Relaxed structures from a DFT study of an adlayer of dmap on Ni/Si-terminated NiSi(010) (axes b < a < c)

They can include metastable forms and reference structures, such as a clean host or a free molecule. Learned potentials proposed many of the starting structures, and made any amorphous part.

A slab (C20H48N4Ni40O4Si40), relaxed in rev-vdW-DF2 with the first 32 atoms held:
156
Lattice="11.2008 0 0 -5.6004 10.3126 0 0 0 27.5" pbc="T T F"
Ni 1.742 0.04 6
Ni 7.342 0.04 6
Si -0.473 0.931 6
Si 5.128 0.931 6
Ni 1.058 2.618 6
Ni 6.659 2.618 6
Si 3.273 3.509 6
Si 8.873 3.509 6
Ni 1.742 5.196 6
Ni 7.343 5.196 6
Si -0.473 6.087 6
Si 5.128 6.087 6
Ni 1.058 7.774 6
Ni 6.659 7.774 6
Si -2.328 8.666 6
Si 3.273 8.666 6
Si 2.328 1.647 7.682
Si 7.928 1.647 7.682
Ni -1.058 2.538 7.682
Ni 4.542 2.538 7.682
Si 0.473 4.225 7.682
Si 6.073 4.225 7.682
Ni -1.742 5.117 7.682
Ni 3.858 5.117 7.682
Si -3.273 6.803 7.682
Si 2.328 6.803 7.682
Ni -1.058 7.695 7.682
Ni 4.542 7.695 7.682
Si 0.473 9.382 7.682
Si 6.073 9.382 7.682
Ni -1.742 10.273 7.682
Ni 3.858 10.273 7.682
Si -0.469 0.965 9.345
Si 5.137 0.959 9.336
Si -2.33 8.683 9.341
Si 3.269 8.686 9.34
Ni 1.747 0.058 9.369
Ni 7.348 0.058 9.375
Ni 1.055 2.637 9.379
Ni 6.662 2.637 9.375
Si 3.296 3.523 9.36
Si 8.913 3.521 9.375
Ni 1.742 5.183 9.373
Ni 7.35 5.181 9.366
Si -0.491 6.073 9.365
Si 5.111 6.081 9.361
Ni 1.044 7.777 9.373
Ni 6.646 7.78 9.373
Ni 3.891 0.006 11.021
Ni 9.496 0.011 11.035
Si 2.384 1.69 10.994
Si 7.986 1.691 10.993
Si 0.403 4.214 11.011
Si 5.993 4.224 10.988
Si -3.225 6.758 10.956
Si 2.371 6.763 10.962
Ni -1.064 7.672 11.014
Ni 4.531 7.685 11.013
Si 0.399 9.407 10.996
Si 6.003 9.414 10.992
Ni -1.085 2.522 11.141
Ni 4.516 2.525 11.091
Ni -1.728 5.097 11.142
Ni 3.866 5.104 11.122
Ni 1.74 0.119 12.417
Ni 7.334 0.123 12.417
Ni 1.042 7.777 12.411
Ni 6.64 7.776 12.4
Si -2.516 8.681 12.398
Si 3.077 8.693 12.4
Ni 1.091 2.674 12.494
Ni 6.681 2.688 12.468
Ni 1.679 5.24 12.498
Ni 7.261 5.241 12.478
Si 5.229 0.927 12.725
Si 3.206 3.527 12.698
Si 8.791 3.528 12.727
Si -0.433 6.115 12.737
Si 5.155 6.124 12.721
Si -0.366 0.909 12.77
O 4.047 3.437 14.178
O 4.754 0.551 14.319
O -1.72 3.509 14.29
O 10.364 0.463 14.354
H -3.138 5.992 14.441
H 2.013 0.269 14.625
H 2.475 5.603 14.565
H 7.52 0.482 14.669
H 3.038 7.852 14.771
H -2.161 8.132 14.766
H -0.381 8.254 14.757
H 4.75 8.352 14.796
N -1.131 6.275 14.88
N 4.416 6.259 14.936
H 1.48 3.382 15.025
H -4.523 9.128 15.043
H 7.642 3.871 15.154
C -2.429 5.65 15.226
C -1.236 7.715 15.191
C 4.022 7.651 15.22
C 8.714 4.12 15.323
C 3.269 5.417 15.322
H 5.72 2.036 15.401
C 3.527 3.927 15.401
H 0.172 4.711 15.401
H 6.008 4.97 15.439
C -4.286 10.152 15.37
C 6.886 0.244 15.545
C 0.031 0.654 15.5
C 5.539 0.943 15.465
H 0.856 6.362 15.499
H 6.361 6.719 15.531
H 0.252 1.731 15.58
H 1.184 9.462 15.612
C -0.026 5.744 15.691
C 5.61 5.948 15.734
H 2.434 2.128 15.808
C 2.25 3.206 15.794
H 4.303 3.725 16.165
H -2.765 6.077 16.193
H 2.898 5.764 16.309
H -1.254 7.843 16.29
H 3.949 7.798 16.314
H -3.75 10.088 16.327
H 7.419 0.599 16.438
H 9.392 0.376 16.559
H 3.769 1.289 16.623
H -1.319 9.917 16.582
C 4.648 0.635 16.692
H 8.813 2.464 16.672
C 9.097 3.523 16.667
C 10.461 0.259 16.776
H 1.875 3.525 16.781
H -0.283 5.801 16.766
H 5.365 5.953 16.814
H -1.029 3.564 16.877
H 5.033 9.493 17.002
H 8.555 4.029 17.483
H 1.676 1.192 17.794
H 6.691 2.317 17.871
N 5.188 0.771 18.037
N -0.43 1.066 17.961
H 5 2.853 18.09
H 1.361 9.839 18.21
C 5.727 2.071 18.369
H -0.221 9.03 18.373
C 0.906 0.85 18.495
H 8.775 1.077 18.626
C 0.323 9.963 18.587
H -4.495 10.09 18.734
C 9.778 0.822 18.996
H 4.158 10.071 19.333
H 1.022 1.43 19.422
H 5.892 2.135 19.457
H 0.384 10.075 19.683
H 9.992 1.451 19.873

A slab (C20H48N4Ni40O4Si40), relaxed in rev-vdW-DF2 with the first 32 atoms held:
156
Lattice="11.2008 0 0 -5.6004 10.3126 0 0 0 27.5" pbc="T T F"
Ni 1.742 0.04 6
Ni 7.342 0.04 6
Si -0.473 0.931 6
Si 5.128 0.931 6
Ni 1.058 2.618 6
Ni 6.659 2.618 6
Si 3.273 3.509 6
Si 8.873 3.509 6
Ni 1.742 5.196 6
Ni 7.343 5.196 6
Si -0.473 6.087 6
Si 5.128 6.087 6
Ni 1.058 7.774 6
Ni 6.659 7.774 6
Si -2.328 8.666 6
Si 3.273 8.666 6
Si 2.328 1.647 7.682
Si 7.928 1.647 7.682
Ni -1.058 2.538 7.682
Ni 4.542 2.538 7.682
Si 0.473 4.225 7.682
Si 6.073 4.225 7.682
Ni -1.742 5.117 7.682
Ni 3.858 5.117 7.682
Si -3.273 6.803 7.682
Si 2.328 6.803 7.682
Ni -1.058 7.695 7.682
Ni 4.542 7.695 7.682
Si 0.473 9.382 7.682
Si 6.073 9.382 7.682
Ni -1.742 10.273 7.682
Ni 3.858 10.273 7.682
Si -0.464 0.964 9.336
Si 5.137 0.965 9.336
Si -2.334 8.683 9.337
Si 3.267 8.682 9.338
Ni 1.745 0.059 9.376
Ni 7.346 0.059 9.376
Ni 1.059 2.639 9.374
Ni 6.659 2.639 9.374
Si 3.305 3.523 9.367
Si 8.905 3.523 9.366
Ni 1.746 5.181 9.372
Ni 7.345 5.181 9.372
Si -0.489 6.074 9.364
Si 5.11 6.074 9.365
Ni 1.045 7.777 9.377
Ni 6.645 7.777 9.378
Ni 3.888 0.015 11.014
Ni 9.487 0.013 11.015
Si 2.381 1.698 10.997
Si 7.982 1.698 10.997
Si 0.405 4.214 11.008
Si 6.006 4.214 11.01
Si -3.226 6.752 10.964
Si 2.374 6.753 10.964
Ni -1.068 7.677 11.011
Ni 4.532 7.676 11.014
Si 0.395 9.412 10.994
Si 5.994 9.411 10.993
Ni -1.085 2.524 11.108
Ni 4.517 2.525 11.111
Ni -1.728 5.096 11.134
Ni 3.873 5.095 11.137
Ni 1.727 0.127 12.417
Ni 7.33 0.127 12.418
Ni 1.04 7.778 12.4
Ni 6.64 7.776 12.399
Si -2.531 8.699 12.372
Si 3.072 8.697 12.381
Ni 1.085 2.676 12.496
Ni 6.692 2.678 12.501
Ni 1.678 5.236 12.502
Ni 7.282 5.235 12.504
Si -0.383 0.914 12.742
Si 5.222 0.918 12.739
Si 3.202 3.522 12.722
Si 8.81 3.526 12.724
Si -0.433 6.123 12.721
Si 5.169 6.118 12.723
O -1.531 3.436 14.197
O 4.038 3.424 14.206
O 4.695 0.496 14.308
O 10.294 0.49 14.313
H 2.497 5.632 14.558
H 8.105 5.613 14.576
H -2.561 7.87 14.73
H 3.087 7.885 14.743
H -0.853 8.394 14.728
H 4.808 8.361 14.74
H 1.924 0.304 14.775
H 7.515 0.275 14.792
N -1.156 6.299 14.902
N 4.45 6.274 14.899
H 1.48 3.415 15.12
H 7.132 3.389 15.158
C -1.568 7.687 15.166
C 4.075 7.671 15.175
C -2.286 5.446 15.32
C 3.297 5.449 15.31
H -4.616 9.206 15.311
H 0.95 9.201 15.35
C -2.009 3.961 15.424
C 3.545 3.959 15.423
H 0.45 5.047 15.441
H 6.029 4.979 15.418
H 0.803 6.793 15.442
C -0.104 0.763 15.481
C 5.492 0.778 15.478
H 0.129 1.842 15.486
H 5.744 1.853 15.466
H 6.415 6.718 15.457
C -4.413 10.268 15.521
C 1.169 10.263 15.541
C 0.053 6.032 15.695
C 5.65 5.967 15.691
C 7.937 3.249 15.899
C 2.268 3.271 15.879
H 2.434 2.195 15.972
H 8.121 2.174 15.975
H -1.205 3.787 16.163
H 4.33 3.773 16.178
H -2.644 5.807 16.308
H 2.938 5.822 16.292
H -1.631 7.838 16.261
H 4.018 7.812 16.271
H 1.629 0.035 16.526
H 7.207 0.04 16.547
H 9.264 0.945 16.64
H 3.66 1.036 16.615
C 10.237 0.424 16.71
C 4.609 0.476 16.699
H -1.253 9.724 16.664
H 4.418 9.663 16.677
H 5.416 6.005 16.773
H -0.177 6.087 16.777
H 7.616 3.627 16.883
H 1.934 3.664 16.853
H 5.743 2.722 17.544
H 0.071 2.719 17.562
N -0.308 0.698 17.991
N 5.258 0.727 17.989
C 5.262 2.138 18.338
C -0.37 2.103 18.355
H 4.232 2.54 18.492
H 9.784 2.453 18.526
H 4.854 9.123 18.806
H -0.897 9.187 18.813
C -0.967 10.26 19.047
C 4.731 10.188 19.052
H 9.245 0.069 19.219
H 3.556 0.201 19.191
H 0.203 2.276 19.279
H 5.832 2.291 19.267
H 5.155 0.128 19.998
H 10.861 0.075 19.996

A slab (C25H60N5Ni40O5Si40), relaxed in rev-vdW-DF2 with the first 32 atoms held:
175
Lattice="11.2008 0 0 -5.6004 10.3126 0 0 0 27.5" pbc="T T F"
Ni 1.742 0.04 6
Ni 7.342 0.04 6
Si -0.473 0.931 6
Si 5.128 0.931 6
Ni 1.058 2.618 6
Ni 6.659 2.618 6
Si 3.273 3.509 6
Si 8.873 3.509 6
Ni 1.742 5.196 6
Ni 7.343 5.196 6
Si -0.473 6.087 6
Si 5.128 6.087 6
Ni 1.058 7.774 6
Ni 6.659 7.774 6
Si -2.328 8.666 6
Si 3.273 8.666 6
Si 2.328 1.647 7.682
Si 7.928 1.647 7.682
Ni -1.058 2.538 7.682
Ni 4.542 2.538 7.682
Si 0.473 4.225 7.682
Si 6.073 4.225 7.682
Ni -1.742 5.117 7.682
Ni 3.858 5.117 7.682
Si -3.273 6.803 7.682
Si 2.328 6.803 7.682
Ni -1.058 7.695 7.682
Ni 4.542 7.695 7.682
Si 0.473 9.382 7.682
Si 6.073 9.382 7.682
Ni -1.742 10.273 7.682
Ni 3.858 10.273 7.682
Ni 1.74 0.036 9.34
Si 5.168 0.942 9.313
Si 3.269 3.544 9.341
Ni 1.736 5.204 9.346
Si -2.324 8.668 9.348
Ni 7.367 0.051 9.362
Si -0.491 0.978 9.365
Ni 1.04 2.648 9.38
Ni 6.676 2.64 9.376
Si 8.923 3.526 9.4
Ni 7.357 5.198 9.366
Si -0.481 6.056 9.368
Si 5.112 6.108 9.353
Ni 1.055 7.76 9.37
Ni 6.652 7.78 9.352
Si 3.269 8.655 9.365
Si 2.387 1.606 10.921
Si 7.987 1.684 11.015
Ni 4.541 2.517 10.991
Si 5.989 4.256 10.963
Si -3.187 6.792 10.963
Ni -1.027 7.672 11.011
Si 0.43 9.409 10.978
Si 5.982 9.383 10.97
Ni -1.683 10.29 11
Ni 3.865 10.296 11.038
Si 0.461 4.263 11.088
Ni 3.873 5.156 11.087
Si 2.305 6.734 11.058
Ni 4.507 7.674 11.074
Ni -1.106 2.548 11.196
Ni -1.702 5.091 11.165
Ni 1.754 0.034 12.38
Ni 1.062 2.541 12.394
Ni 6.625 2.696 12.42
Si 3.103 3.472 12.406
Ni 7.247 5.282 12.422
Ni 6.716 7.819 12.421
Ni 7.299 0.125 12.457
Ni 1.067 7.87 12.477
Si -2.367 8.669 12.543
Si 3.147 8.71 12.572
Si -0.399 0.82 12.748
Si 5.166 0.976 12.732
Ni 1.727 5.225 12.731
Si -0.406 6.149 12.706
Si 8.685 3.577 12.809
Si 5.173 6.171 12.774
O 10.343 0.328 14.317
O 4.502 0.885 14.294
O 9.063 3.628 14.445
O -0.792 6.179 14.354
O 4.619 6.166 14.376
H -4.004 10.068 14.445
H 0.656 2.963 14.47
H 6.424 8.322 14.522
H 0.592 7.694 14.587
N 1.665 4.755 14.846
H 1.428 10.263 14.761
H 2.893 3.055 14.869
H 7.097 3.545 15.041
H -0.396 4.286 15.035
H 1.989 1.335 15.104
H 3.787 4.587 15.077
H 6.995 6.74 15.094
C 0.576 3.825 15.161
C 0.186 6.835 15.176
C 1.416 0.426 15.305
C 2.873 4.053 15.333
C 6.335 7.58 15.337
H 4.209 7.947 15.332
H 8.266 1.383 15.359
C 4.908 7.091 15.444
H 0.117 9.293 15.444
C -0.073 0.698 15.487
C 5.291 1.036 15.504
H 5.783 2.025 15.479
C 8.105 3.497 15.511
H 2.307 6.629 15.501
H -0.239 1.769 15.634
C 1.422 5.989 15.603
C 0.685 10.212 15.577
H 8.109 5.589 15.904
C 8.315 2.148 16.139
H 0.688 3.471 16.207
H -1.375 7.964 16.159
H -3.751 10.234 16.175
H 6.683 8.049 16.268
H 3.483 1.685 16.448
H 2.792 3.907 16.43
C -0.528 7.31 16.42
C 8.071 4.67 16.505
H 1.22 10.172 16.534
H 9.302 2.104 16.598
H 3.881 10.23 16.631
C 4.29 0.98 16.683
H 1.309 5.711 16.672
H 3.822 5.691 16.732
H -1.75 10.281 16.682
C 10.565 0.044 16.757
C 4.666 6.393 16.802
H 7.571 1.942 16.92
H 7.047 4.603 16.942
H -0.896 6.411 16.931
H 5.39 9.357 16.942
H 5.557 5.791 17.033
H 2.785 8.265 16.995
H 0.153 7.853 17.092
H 1.534 1.612 17.549
N -2.171 4.884 17.606
H -2.95 6.854 17.744
H 4.391 3.328 17.821
N -0.429 0.915 17.929
N 4.44 7.321 17.917
C 3.059 7.788 17.946
N 4.719 1.273 18.038
H 6.113 2.919 18.049
H -1.336 2.982 18.08
H 2.347 6.955 18.138
C 0.96 1.094 18.327
C 5.077 2.64 18.338
C -2.669 6.012 18.392
C -1.921 3.787 18.533
H -0.498 9.592 18.538
H 1.478 0.133 18.555
H 6.574 0.298 18.571
H 2.934 8.527 18.749
C 5.478 0.287 18.771
H 8.915 0.436 18.782
H 8.341 3.36 18.958
H 7.638 5.723 18.987
C 9.977 0.488 19.067
H -1.893 6.355 19.093
H 0.992 1.717 19.234
H 5.787 6.354 19.215
C 4.741 6.683 19.192
H 4.986 2.819 19.423
H -1.337 4.187 19.377
H 4.091 5.798 19.389
H 4.685 9.809 19.465
H 5.35 0.46 19.854
H 10.077 1.224 19.88
H 4.585 7.402 20.011

A slab (C25H60N5Ni40O5Si40), relaxed in rev-vdW-DF2 with the first 32 atoms held:
175
Lattice="11.2008 0 0 -5.6004 10.3126 0 0 0 27.5" pbc="T T F"
Ni 1.742 0.04 6
Ni 7.342 0.04 6
Si -0.473 0.931 6
Si 5.128 0.931 6
Ni 1.058 2.618 6
Ni 6.659 2.618 6
Si 3.273 3.509 6
Si 8.873 3.509 6
Ni 1.742 5.196 6
Ni 7.343 5.196 6
Si -0.473 6.087 6
Si 5.128 6.087 6
Ni 1.058 7.774 6
Ni 6.659 7.774 6
Si -2.328 8.666 6
Si 3.273 8.666 6
Si 2.328 1.647 7.682
Si 7.928 1.647 7.682
Ni -1.058 2.538 7.682
Ni 4.542 2.538 7.682
Si 0.473 4.225 7.682
Si 6.073 4.225 7.682
Ni -1.742 5.117 7.682
Ni 3.858 5.117 7.682
Si -3.273 6.803 7.682
Si 2.328 6.803 7.682
Ni -1.058 7.695 7.682
Ni 4.542 7.695 7.682
Si 0.473 9.382 7.682
Si 6.073 9.382 7.682
Ni -1.742 10.273 7.682
Ni 3.858 10.273 7.682
Si -0.474 0.977 9.344
Si 5.162 0.977 9.308
Ni 1.759 5.202 9.349
Si -0.446 6.046 9.335
Si -2.366 8.676 9.31
Ni 1.724 0.058 9.378
Ni 7.365 0.051 9.364
Ni 6.676 2.643 9.367
Ni 1.052 2.658 9.381
Si 3.292 3.548 9.36
Si 8.913 3.499 9.381
Ni 7.348 5.181 9.367
Si 5.104 6.094 9.366
Ni 1.071 7.76 9.383
Ni 6.631 7.773 9.355
Si 3.276 8.631 9.378
Ni 3.88 0.018 10.932
Si -3.184 6.777 10.937
Ni -1.05 7.685 10.914
Si 0.388 9.424 10.94
Si 2.363 1.677 10.975
Si 8.004 1.689 11.016
Si 6.027 4.218 11.017
Si 5.963 9.359 10.982
Ni 3.863 10.283 10.99
Ni 4.513 2.556 11.068
Si 0.489 4.283 11.112
Ni -1.682 5.066 11.054
Ni 3.896 5.14 11.132
Si 2.285 6.677 11.102
Ni 4.507 7.632 11.135
Ni -1.06 2.527 11.159
Ni 1.748 0.05 12.362
Ni 7.273 0.109 12.421
Ni 7.409 5.197 12.385
Ni 6.734 7.812 12.415
Ni 0.978 7.861 12.423
Si -2.379 8.698 12.443
Ni 1.046 2.602 12.5
Ni 6.706 2.662 12.5
Si 3.027 3.572 12.509
Si 3.075 8.703 12.509
Si -0.588 6.202 12.649
Si -0.371 0.831 12.718
Si 5.147 0.942 12.673
Si 8.869 3.513 12.824
Si 5.341 6.056 12.756
Ni 1.537 5.306 12.882
O -1.375 6.385 14.144
O 10.194 0.411 14.218
O 4.356 0.688 14.154
O -1.771 3.481 14.432
H 4.63 3.458 14.441
O 5.04 5.761 14.407
H 6.149 2.566 14.551
H -3.995 7.612 14.564
H 0.172 7.632 14.669
H 7.852 1.411 14.797
H 3.368 6.716 14.841
N 1.631 5.574 15.031
H 1.902 7.68 15.032
H 6.016 9.466 15.005
H 1.309 1.363 15.097
C 5.201 2.778 15.082
H 7.515 3.898 15.072
H 7.596 5.994 15.162
C -0.495 6.882 15.155
C 4.468 1.489 15.345
H 3.279 4.302 15.324
H 1.68 3.494 15.36
C 2.417 6.772 15.362
C 6.999 6.889 15.377
C 5.336 10.264 15.362
C 8.413 3.387 15.468
C 5.534 6.57 15.497
H 4.968 7.514 15.493
H -0.231 4.792 15.578
H 3.429 1.71 15.66
C 8.124 1.936 15.727
C 2.244 4.386 15.655
C 0.328 5.729 15.695
H -1.836 8.414 15.773
C 0.593 1.111 15.91
H 3.504 9.236 15.885
H 6.037 0.173 15.986
H 5.451 3.299 16.013
H 9.037 1.479 16.095
H -0.053 1.991 16.058
C -1.233 7.628 16.238
H -3.865 7.346 16.313
H -3.222 9.611 16.264
C 5.129 0.625 16.425
C 4.376 9.67 16.398
H 7.322 1.834 16.469
H -2.058 5.128 16.477
H 2.565 6.83 16.457
H -1.159 10.114 16.661
C 8.715 4.164 16.765
H 2.217 4.477 16.763
H 4.22 5.481 16.847
H 0.546 5.89 16.771
C 5.245 5.87 16.843
H -1.886 6.989 16.843
H 5.909 4.997 16.948
H -0.497 8.094 16.91
H 4.877 8.883 16.977
H 9.611 0.102 17.114
N 1.335 0.865 17.144
H 7.715 4.382 17.197
C -3.664 9.867 17.235
H -4.384 9.068 17.514
N 5.529 1.334 17.647
H 3.946 2.739 17.617
N -1.643 3.582 17.826
N 5.431 6.785 17.985
H -2.866 9.865 17.996
H 8.55 1.732 18.116
H 1.403 10.212 18.084
H 0.227 2.241 18.25
H -0.63 5.414 18.157
H 7.485 6.404 18.241
H 3.409 7.358 18.17
C 4.452 2.057 18.313
C 0.71 1.266 18.388
C 6.148 0.396 18.57
H 3.68 1.385 18.743
C 8.821 2.635 18.664
C -1.148 4.631 18.718
H -0.053 0.543 18.759
C 6.56 6.443 18.831
C 4.229 6.962 18.785
H -0.16 9.916 18.911
H 4.878 2.655 19.135
H 7.884 3.089 19.061
H 1.481 1.35 19.173
H -1.964 5.11 19.305
H 6.439 5.458 19.339
H 3.882 6.016 19.262
H -0.436 4.195 19.437
H 6.511 0.929 19.461
H 9.447 2.344 19.52
H 6.687 7.214 19.608
H 4.428 7.693 19.584

A slab (C25H60N5Ni40O5Si40), relaxed in rev-vdW-DF2 with the first 32 atoms held:
175
Lattice="11.2008 0 0 -5.6004 10.3126 0 0 0 27.5" pbc="T T F"
Ni 1.742 0.04 6
Ni 7.342 0.04 6
Si -0.473 0.931 6
Si 5.128 0.931 6
Ni 1.058 2.618 6
Ni 6.659 2.618 6
Si 3.273 3.509 6
Si 8.873 3.509 6
Ni 1.742 5.196 6
Ni 7.343 5.196 6
Si -0.473 6.087 6
Si 5.128 6.087 6
Ni 1.058 7.774 6
Ni 6.659 7.774 6
Si -2.328 8.666 6
Si 3.273 8.666 6
Si 2.328 1.647 7.682
Si 7.928 1.647 7.682
Ni -1.058 2.538 7.682
Ni 4.542 2.538 7.682
Si 0.473 4.225 7.682
Si 6.073 4.225 7.682
Ni -1.742 5.117 7.682
Ni 3.858 5.117 7.682
Si -3.273 6.803 7.682
Si 2.328 6.803 7.682
Ni -1.058 7.695 7.682
Ni 4.542 7.695 7.682
Si 0.473 9.382 7.682
Si 6.073 9.382 7.682
Ni -1.742 10.273 7.682
Ni 3.858 10.273 7.682
Si -0.479 0.991 9.348
Si 5.137 0.981 9.332
Ni 1.767 5.189 9.321
Si -0.45 6.052 9.338
Si -2.364 8.701 9.313
Ni 1.725 0.07 9.382
Ni 7.349 0.057 9.368
Ni 6.664 2.642 9.355
Ni 1.06 2.656 9.38
Si 3.317 3.543 9.378
Si 8.913 3.505 9.384
Ni 7.351 5.178 9.365
Si 5.117 6.068 9.359
Ni 1.074 7.756 9.404
Ni 6.63 7.775 9.358
Si 3.264 8.633 9.366
Si -3.177 6.783 10.915
Ni -1.059 7.705 10.908
Ni 3.88 0.047 11.012
Ni 9.44 0 10.97
Si 2.356 1.684 10.991
Si 7.972 1.72 11.014
Si 6.067 4.196 11.04
Si 0.38 9.437 10.952
Si 5.924 9.377 10.961
Ni 4.526 2.554 11.124
Si 0.477 4.278 11.062
Ni -1.681 5.075 11.067
Si 2.279 6.573 11.113
Ni 4.532 7.589 11.085
Ni -1.1 2.55 11.187
Ni 3.94 5.103 11.16
Si 3.044 8.656 12.336
Ni 1.667 0.065 12.373
Ni 7.292 0.113 12.41
Ni 7.433 5.226 12.391
Ni 0.987 7.819 12.362
Ni 6.72 7.825 12.365
Si -2.427 8.715 12.422
Ni 1.01 2.607 12.473
Si 3.009 3.562 12.539
Ni 6.756 2.685 12.58
Si -0.462 0.877 12.742
Si -0.635 6.249 12.664
Si 5.194 0.963 12.756
Si 5.381 6.078 12.783
Si 8.903 3.581 12.903
Ni 1.414 5.234 12.891
O -1.356 6.62 14.157
O 4.542 0.728 14.312
O 10.054 0.68 14.261
H 6.279 2.693 14.519
O -1.735 3.745 14.508
O 5.218 5.794 14.452
H 4.73 3.579 14.575
H 0.366 7.682 14.641
H -4.239 7.867 14.619
H 2.315 7.149 14.737
H 4.921 9.039 14.656
H 2.343 9.357 14.738
H -4.321 10.003 14.676
H 2.223 1.141 14.95
H 3.409 5.761 14.855
H 7.95 1.68 14.973
N 1.388 5.289 15.017
C 5.37 2.884 15.13
C -0.41 7.051 15.143
H 2.628 3.598 15.243
H 7.575 4.143 15.23
C 4.437 9.893 15.169
C 2.499 6.202 15.255
H 7.629 6.403 15.335
H 0.872 3.268 15.434
C 1.713 0.321 15.466
C 4.658 1.6 15.451
C 6.887 7.197 15.496
C 8.499 3.656 15.595
C 1.682 3.984 15.641
C 5.502 6.612 15.61
C 3.024 9.488 15.593
H 3.63 1.871 15.74
C 0.23 5.822 15.75
H 4.745 7.412 15.656
H -1.565 8.772 15.657
H -0.509 5.024 15.792
C 8.275 2.204 15.882
H 5.704 3.373 16.046
H -3.139 10.016 16.003
H 9.246 1.791 16.164
C -1.096 7.923 16.169
H 3.072 8.545 16.153
H 6.11 0.231 16.262
N 0.677 0.822 16.344
H 2.604 6.392 16.341
H 2.59 10.236 16.262
H -4.043 7.778 16.386
C 5.193 10.199 16.486
C 5.243 0.802 16.629
H 7.532 2.07 16.679
H 1.77 4.113 16.741
H -2.201 5.467 16.676
H -1.868 7.385 16.734
H 4.422 5.131 16.762
H 0.585 6.046 16.775
H 4.478 0.066 16.948
C 8.788 4.42 16.911
H 6.179 5.022 16.892
C 5.339 5.728 16.879
H -0.35 8.306 16.882
H 5.523 9.22 16.91
H 10.088 0.303 17.224
H 7.799 4.416 17.422
H 2.001 1.971 17.482
C 1.211 1.224 17.628
H 4.104 3.005 17.678
N 5.676 1.598 17.781
N -1.407 3.951 17.883
H 1.658 0.368 18.193
H 0.423 1.679 18.242
H 9.111 1.953 18.168
H -0.731 5.933 18.234
N 5.28 6.349 18.193
H 3.846 7.971 18.152
H 7.165 0.205 18.314
C 4.602 2.354 18.41
H 3.192 6.316 18.365
H 7.359 6.425 18.425
H 6.599 8.042 18.46
C 4.043 6.973 18.604
C 9.291 2.871 18.731
C 6.464 6.974 18.743
C 6.307 0.728 18.764
C -1.051 5.045 18.789
H 3.834 1.694 18.872
H 5.022 3 19.196
H 8.336 3.16 19.231
H 0.004 10.27 19.159
H -0.224 4.727 19.441
H -1.903 5.342 19.443
H -1.172 2.656 19.518
H 6.668 1.327 19.613
H 4.061 7.113 19.698
H 6.416 6.938 19.845
